Relaxed structures from a DFT study of a Ga vacancy near the interface of Al2O3 on GaN(0001)

They can include metastable forms and reference structures, such as a clean host or a free molecule. Learned potentials proposed many of the starting structures, and made any amorphous part.

A periodic cell (Al104Ga149H8N150O158, charge -1, net moment 2 μB), relaxed in HSE06:
569
Lattice="11.037 11.47 0 -11.92 11.47 0 -0.3313 -0.3754 23.6772" pbc="T T T"
N -3.616 5.499 0.044
N 0.799 10.084 0.042
N -4.052 16.96 0.021
N 0.351 21.558 0.04
N 2.513 4.002 0.053
N -0.525 4.783 0.127
N 6.96 8.56 0.137
N -3.173 13.923 0.112
N 8.299 13.927 0.117
N 2.085 15.476 0.082
N -0.963 16.254 0.13
N 0.334 1.686 0.196
N 4.752 6.256 0.15
N 1.685 7.055 0.241
N -4.514 8.555 0.154
N -7.574 9.367 0.19
N 3.909 9.363 0.178
N -5.377 11.641 0.234
N 6.097 11.644 0.241
N -0.102 13.155 0.201
N 4.306 17.739 0.174
N -1.429 7.83 0.292
N -2.318 10.886 0.284
N 9.153 10.888 0.282
N 1.241 18.534 0.261
N -1.878 19.301 0.294
Ga -8.933 10.636 0.747
Ga 2.551 10.621 0.747
Ga -6.757 12.962 0.684
Ga 4.718 12.955 0.679
Ga -9.761 13.675 0.716
Ga 1.718 13.664 0.707
Ga -4.571 15.204 0.669
Ga 6.915 15.21 0.678
Ga -5.376 18.209 0.724
Ga -1 3.007 0.777
Ga 1.233 5.235 0.803
Ga -1.898 6.001 0.807
Ga -4.921 6.752 0.776
Ga 3.497 7.55 0.786
Ga 0.351 8.348 0.839
Ga -5.809 9.832 0.831
Ga 5.667 9.825 0.827
Ga -0.508 11.333 0.805
Ga -1.445 14.476 0.778
Ga -7.611 15.92 0.778
Ga 3.869 15.943 0.756
Ga 0.783 16.715 0.807
Ga -2.349 17.471 0.806
Ga 3.038 19.049 0.824
Ga -0.103 19.83 0.84
Ga -0.955 22.81 0.803
Ga -2.79 9.082 0.886
Ga 8.678 9.082 0.886
Ga -3.619 12.199 0.854
Ga 7.86 12.201 0.857
N -7.643 15.837 2.638
N -5.152 18.334 2.643
N 2.088 2.187 2.675
N -0.983 2.971 2.725
N 1.22 5.256 2.741
N -4.948 6.786 2.734
N 3.264 7.738 2.683
N -8.939 10.623 2.709
N 2.54 10.639 2.712
N -0.52 11.373 2.745
N 10.948 11.371 2.743
N -6.719 12.889 2.663
N 4.742 12.921 2.669
N 1.67 13.68 2.677
N -1.417 14.441 2.727
N -4.52 15.19 2.665
N 6.953 15.202 2.678
N 3.865 15.965 2.717
N 0.788 16.737 2.748
N -1.867 6.014 2.756
N 0.349 8.329 2.774
N -2.755 9.09 2.808
N 8.724 9.1 2.809
N -5.827 9.847 2.765
N 5.65 9.869 2.765
N -3.625 12.156 2.779
N 7.847 12.166 2.782
N -2.301 17.481 2.756
N 2.995 19.036 2.76
N -0.091 19.803 2.773
Ga 2.598 3.993 3.344
Ga -8.483 12.423 3.332
Ga -6.314 14.723 3.316
Ga 5.199 14.693 3.337
Ga 0.355 1.697 3.363
Ga -0.531 4.744 3.39
Ga -3.636 5.501 3.364
Ga 1.647 7.008 3.426
Ga -1.423 7.802 3.395
Ga -4.521 8.568 3.408
Ga 6.951 8.61 3.443
Ga -7.61 9.365 3.373
Ga 3.888 9.402 3.412
Ga 0.8 10.108 3.408
Ga -2.296 10.883 3.401
Ga 9.182 10.89 3.405
Ga -5.412 11.655 3.368
Ga 6.069 11.67 3.375
Ga 2.989 12.42 3.35
Ga -0.089 13.168 3.364
Ga -3.201 13.951 3.371
Ga 8.286 13.959 3.375
Ga 2.107 15.452 3.366
Ga -0.975 16.217 3.392
Ga -4.073 16.928 3.385
Ga 4.321 17.749 3.361
Ga 1.229 18.519 3.397
Ga -1.867 19.273 3.393
Ga 0.355 21.588 3.403
N 0.348 1.695 5.322
N 2.54 3.987 5.314
N -0.535 4.751 5.345
N -3.629 5.519 5.316
N -1.417 7.81 5.344
N -7.611 9.359 5.325
N 3.867 9.379 5.342
N -2.292 10.882 5.349
N -5.4 11.652 5.319
N 6.077 11.659 5.324
N -8.494 12.409 5.298
N 2.981 12.415 5.309
N -0.093 13.165 5.321
N -3.18 13.942 5.327
N 8.299 13.944 5.331
N -6.274 14.698 5.287
N 5.202 14.699 5.298
N 2.099 15.458 5.324
N -0.975 16.221 5.344
N -4.067 16.988 5.319
N 4.318 17.763 5.315
N 1.223 18.515 5.345
N -1.856 19.28 5.343
N 0.344 21.579 5.347
N 4.765 6.329 5.429
N 1.659 7.045 5.356
N -4.511 8.588 5.35
N 6.973 8.606 5.364
N 0.785 10.109 5.351
N 9.188 10.886 5.352
Ga 4.329 4.561 5.867
Ga 6.495 6.794 5.936
Ga 3.46 7.552 5.942
Ga -6.734 12.935 5.937
Ga -4.527 15.211 5.949
Ga 3.874 15.974 5.929
Ga -0.083 -0.077 5.994
Ga 2.114 2.216 5.963
Ga -0.965 2.965 5.979
Ga -4.071 3.741 5.954
Ga 1.238 5.256 5.988
Ga -1.863 6.024 5.967
Ga -4.947 6.798 5.952
Ga -8.046 7.572 5.952
Ga 0.348 8.321 5.993
Ga -2.732 9.093 5.976
Ga 8.748 9.095 5.982
Ga -5.844 9.875 5.957
Ga 5.635 9.874 5.977
Ga -8.931 10.639 5.97
Ga 2.543 10.635 5.986
Ga -0.529 11.388 5.994
Ga -3.633 12.155 5.96
Ga 7.849 12.155 5.966
Ga 4.744 12.922 5.954
Ga 1.661 13.676 5.978
Ga -1.415 14.435 5.978
Ga 0.782 16.734 5.99
Ga -2.315 17.496 5.968
Ga -0.097 19.796 5.987
N 2.095 2.202 7.932
N -0.96 2.955 7.942
N -4.066 3.744 7.904
N 4.309 4.503 7.865
N -1.872 6.024 7.919
N -4.938 6.817 7.897
N 6.565 6.826 7.912
N -8.052 7.577 7.903
N 3.409 7.596 7.922
N 0.341 8.319 7.947
N -2.715 9.094 7.926
N -5.846 9.883 7.906
N 5.633 9.889 7.92
N -8.945 10.633 7.921
N 2.53 10.64 7.933
N -3.625 12.143 7.914
N 7.852 12.145 7.92
N -6.744 12.921 7.89
N 4.733 12.927 7.901
N 1.654 13.677 7.94
N -1.4 14.425 7.941
N -4.505 15.213 7.902
N 3.872 15.986 7.873
N -2.306 17.494 7.919
N -0.092 19.787 7.942
N -3.149 20.569 7.931
N 1.215 5.263 7.964
N -11.992 11.379 7.951
N -0.516 11.379 7.951
N 0.778 16.734 7.962
Ga 4.768 6.303 8.438
Ga -2.739 2.458 8.538
Ga 2.58 3.983 8.531
Ga -6.71 6.305 8.489
Ga -4.502 8.621 8.513
Ga 6.982 8.616 8.517
Ga -7.615 9.37 8.536
Ga 3.859 9.367 8.545
Ga -5.41 11.679 8.546
Ga -3.187 13.929 8.534
Ga -6.294 14.714 8.491
Ga 5.193 14.71 8.505
Ga 2.13 15.454 8.544
Ga 0.355 1.675 8.624
Ga -0.569 4.752 8.575
Ga -3.634 5.532 8.556
Ga 1.678 7.061 8.575
Ga -1.413 7.792 8.584
Ga -10.686 10.088 8.61
Ga 0.79 10.086 8.615
Ga -2.285 10.884 8.575
Ga 9.197 10.885 8.578
Ga 6.07 11.677 8.56
Ga -8.496 12.409 8.574
Ga 2.98 12.408 8.588
Ga -0.094 13.144 8.628
Ga -1.015 16.221 8.577
Ga -4.077 17.004 8.554
Ga 1.236 18.53 8.574
Ga -1.853 19.261 8.583
N -6.696 6.325 10.413
N 4.785 6.323 10.391
N -4.489 8.673 10.446
N -6.287 14.727 10.426
N 5.189 14.733 10.431
N -2.738 2.464 10.475
N 2.599 3.98 10.502
N -3.665 5.539 10.52
N -1.409 7.758 10.54
N 6.993 8.676 10.452
N -7.625 9.382 10.478
N 3.854 9.385 10.489
N -2.259 10.89 10.524
N 9.22 10.892 10.527
N -5.43 11.722 10.496
N 6.046 11.727 10.509
N -8.521 12.402 10.534
N 2.956 12.403 10.544
N -3.178 13.931 10.473
N 2.159 15.453 10.507
N -4.101 17.004 10.522
N -1.847 19.227 10.54
N 0.347 1.641 10.627
N -0.604 4.749 10.553
N 1.695 7.032 10.566
N -10.673 10.023 10.577
N 0.804 10.023 10.582
N -0.096 13.111 10.627
N -1.042 16.218 10.553
N 1.258 18.504 10.56
Ga -4.087 3.725 11.048
Ga 1.225 5.219 11
Ga -4.531 15.193 11.045
Ga 0.781 16.692 11.004
Ga -1.003 2.934 11.137
Ga 4.379 4.565 11.052
Ga -4.965 6.878 11.067
Ga 6.51 6.873 11.051
Ga -7.987 7.594 11.08
Ga 3.497 7.585 11.068
Ga -2.703 9.114 11.088
Ga 8.775 9.114 11.088
Ga -5.846 9.93 11.056
Ga 5.634 9.927 11.059
Ga -1.448 14.404 11.139
Ga 3.935 16.033 11.072
Ga 2.126 2.222 11.199
Ga -8.938 10.622 11.204
Ga 2.541 10.618 11.211
Ga -3.638 12.149 11.162
Ga 7.842 12.15 11.165
Ga -6.77 12.997 11.156
Ga 4.705 13 11.168
Ga 1.68 13.691 11.204
Ga -0.101 19.712 11.25
Ga -1.943 6.025 11.268
Ga 0.341 8.238 11.252
Ga -11.985 11.275 11.291
Ga -0.508 11.275 11.293
Ga -2.386 17.494 11.268
H -3.594 12.113 12.703
H 7.886 12.121 12.706
O 1.087 5.031 12.834
O -4.89 7.4 12.831
O 6.59 7.384 12.823
O 0.651 16.506 12.836
O -7.591 7.519 12.882
O 3.89 7.505 12.876
O -2.398 8.971 12.919
O -6.146 10.007 12.874
O 5.341 9.99 12.878
O -7.107 13.386 12.938
O 4.35 13.424 12.938
O -4.608 14.844 12.872
O 6.87 14.85 12.873
O -7.17 16.234 12.916
O 4.318 16.256 12.922
O -2.84 20.433 12.919
O 1.84 2.463 13.044
O 1.394 13.937 13.045
O -1.088 3.007 13.078
O -2.447 6.143 13.133
O -0.24 10.714 13.093
O -8.922 10.844 13.094
O 2.564 10.844 13.102
O -1.53 14.48 13.079
O -2.881 17.609 13.136
O -0.685 22.176 13.089
O 0.226 7.858 13.168
O -0.213 19.327 13.163
Al -3.331 7.683 13.659
Al -6.323 14.769 13.738
Al 5.156 14.786 13.743
Al -3.776 19.143 13.652
Al 0.506 3.59 13.783
Al -6.18 8.396 13.801
Al 5.302 8.372 13.795
Al 0.063 15.065 13.787
Al -2.76 2.906 13.88
Al 4.029 6.071 13.905
Al 0.833 6.378 13.936
Al -7.312 10.908 13.934
Al 4.175 10.874 13.936
Al -3.202 14.377 13.882
Al 3.589 17.557 13.913
Al 0.392 17.852 13.939
Al -0.903 9.212 14.063
Al -1.348 20.675 14.064
Al -10.351 11.138 14.304
Al 1.132 11.148 14.31
Al -9.092 13.871 14.536
Al 2.393 13.879 14.529
O 8.203 12.805 14.745
O -0.297 5.239 14.825
O 2.429 6.2 14.751
O -4.508 8.629 14.85
O 6.972 8.615 14.845
O -3.27 12.806 14.751
O -0.733 16.709 14.828
O 1.988 17.676 14.755
Al -2.146 5.743 14.911
Al -2.583 17.212 14.915
O 5.087 6.857 15.049
O -7.223 9.43 14.969
O 4.259 9.41 14.972
O -6.393 11.944 15.02
O 5.076 11.941 15.004
O -7.801 15.043 15.008
O 3.675 15.061 15.006
O -6.394 6.875 15.056
O -1.842 7.629 15.103
O -2.274 19.097 15.105
O 0.409 0.787 15.162
O -2.514 4.026 15.175
O 0.711 9.637 15.237
O 9.443 10.249 15.208
O -2.031 10.253 15.213
O -8.884 12.221 15.227
O 2.585 12.233 15.235
O -0.03 12.262 15.17
O -5.267 14.449 15.223
O 6.205 14.45 15.223
O -2.95 15.495 15.178
O 0.266 21.1 15.236
O 1.343 3.147 15.357
Al -1.779 11.979 15.365
Al 9.696 11.975 15.357
O 0.906 14.623 15.357
Al -4.901 12.647 15.589
Al 6.571 12.643 15.578
O -3.958 5.946 15.664
O -4.393 17.413 15.666
Al -3.51 9.643 15.935
Al 7.966 9.636 15.929
Al -4.976 7.331 16.119
Al 6.501 7.322 16.117
Al -4.02 4.224 16.288
Al -4.458 15.692 16.29
Al 2.421 6.486 16.501
O -4.22 11.095 16.549
O 7.25 11.088 16.537
Al -7.425 12.313 16.506
Al 4.047 12.312 16.495
Al 1.982 17.963 16.505
Al 0.616 1.967 16.63
Al -0.167 5.061 16.626
Al 0.183 13.446 16.633
Al -0.6 16.537 16.63
Al -7.408 9.16 16.656
Al 4.067 9.153 16.66
Al -7.573 15.42 16.735
Al 3.902 15.428 16.732
O -1.161 1.441 16.828
O -8.893 8.219 16.837
O 2.581 8.214 16.838
O -1.593 12.918 16.836
O 0.749 6.485 16.893
Al 0.974 9.1 16.888
O 0.309 17.967 16.895
Al 0.532 20.566 16.889
O -1.753 5.827 16.955
Al -1.864 7.609 17.02
O -2.188 17.297 16.959
Al -2.304 19.081 17.021
O -3.51 8.281 17.079
O 7.968 8.278 17.077
O -5.769 12.905 17.206
O 5.703 12.899 17.194
O 5.324 8.05 17.345
O -6.152 8.057 17.349
O -8.104 13.832 17.308
O 3.376 13.837 17.298
O 3.234 5.215 17.408
O -0.711 8.896 17.436
O -5.996 15.982 17.378
O 5.479 15.985 17.375
O 2.79 16.688 17.413
O -1.155 20.37 17.438
O -0.024 3.549 17.502
O -7.501 10.75 17.46
O 3.971 10.751 17.454
O -0.449 15.027 17.508
O -2.975 3.82 17.768
O -3.409 15.289 17.77
Al -1.916 2.459 18.018
Al -2.357 13.927 18.026
Al -4.771 11.831 18.071
Al 6.706 11.828 18.059
O -10.441 12.848 18.107
O 1.055 12.863 18.119
O -9.932 9.849 18.474
O 1.549 9.854 18.473
Al -2.418 5.356 18.694
O -3.42 12.648 18.75
O 8.052 12.651 18.742
Al -2.854 16.828 18.694
O -1.785 7.219 18.996
Al -8.588 13.801 19.01
Al 2.869 13.798 18.988
O -2.223 18.688 18.998
Al -6.412 7.684 19.065
Al 5.066 7.681 19.063
Al -1.207 9.303 19.118
Al -1.649 20.777 19.12
O -5.572 10.794 19.248
O 5.903 10.795 19.239
Al -10.392 11.449 19.202
Al 1.087 11.451 19.205
Al -6.023 16.111 19.21
Al 5.451 16.112 19.202
O 2.135 3.674 19.34
O -0.634 11.019 19.314
O -1.077 22.49 19.324
Al 0.307 3.466 19.378
O -0.77 4.962 19.433
Al 2.925 5.321 19.369
O -6.831 6.016 19.418
O 4.646 6.014 19.416
O -7.739 8.814 19.423
O 3.74 8.816 19.416
O -2.797 10.117 19.364
O 8.679 10.121 19.354
Al -7.393 10.652 19.358
Al 4.085 10.654 19.352
Al -0.131 14.941 19.383
O 1.695 15.15 19.353
O -1.207 16.433 19.443
Al 2.487 16.794 19.377
O -0.926 2.199 19.498
O 1.671 6.645 19.455
O -1.359 13.669 19.502
O 1.231 18.115 19.462
Al 1.935 8.448 19.649
O -8.534 12.068 19.587
O 2.947 12.075 19.596
O -3.942 5.203 19.708
Al -2.06 11.972 19.682
Al 9.413 11.974 19.678
O -7.101 14.746 19.682
O 4.368 14.75 19.682
O -4.375 16.676 19.703
Al 1.494 19.919 19.655
Al -0.202 6.663 19.81
Al -0.642 18.136 19.817
O -4.99 8.103 19.944
O 6.491 8.105 19.934
Al -4.367 9.691 19.874
Al 7.11 9.694 19.864
O 0.109 8.498 20.079
O -0.333 19.969 20.083
O -10.34 11.186 21.137
O 1.138 11.189 21.138
O 0.531 3.63 21.294
O 3.045 5.131 21.288
O -7.509 10.623 21.32
O 3.973 10.624 21.316
O -5.169 13.573 21.326
O 0.097 15.101 21.311
O 2.609 16.605 21.305
O -2.596 12.097 21.413
O 8.869 12.101 21.409
O 6.291 13.574 21.355
O -9.444 8.652 21.472
O 2.037 8.655 21.465
O -8.524 13.75 21.522
O 2.96 13.755 21.548
O -6.107 16.251 21.516
O 5.364 16.251 21.538
O -2.516 3.858 21.588
O -0.705 6.312 21.55
O -4.233 9.756 21.64
O 7.239 9.762 21.63
Al -6.665 14.41 21.576
Al 4.798 14.421 21.569
O -2.947 15.327 21.582
Al -4.31 16.599 21.65
O -1.145 17.786 21.557
Al -3.875 5.131 21.659
O -3.46 6.922 21.729
O -6.653 7.646 21.748
O 4.825 7.643 21.731
O -1.447 9.259 21.745
Al -8.763 11.926 21.687
Al 2.72 11.925 21.68
O -3.901 18.395 21.721
O -1.896 20.732 21.743
Al 0.477 9.593 21.771
Al 0.033 21.066 21.772
Al 2.231 3.64 21.858
Al -0.87 4.515 21.925
Al -4.849 8.07 21.896
Al 6.629 8.073 21.882
Al -3.567 13.606 21.905
Al 7.903 13.607 21.91
Al 1.795 15.115 21.869
Al -1.309 15.99 21.927
Al 4.477 5.891 21.967
Al -7.82 9.008 22.013
Al 3.662 9.006 22.003
Al 4.036 17.37 21.992
Al -1.85 7.522 22.146
Al -2.71 10.475 22.144
Al 8.762 10.478 22.142
Al -2.295 18.996 22.147
H -0.018 1.293 22.855
H 1.335 6.699 22.901
H -5.672 11.236 22.893
H 5.803 11.238 22.9
H -0.457 12.759 22.86
H 0.906 18.188 22.92
N -6.652 14.329 23.615
N -8.828 11.987 23.652
N 2.652 11.981 23.655
N 4.816 14.339 23.657
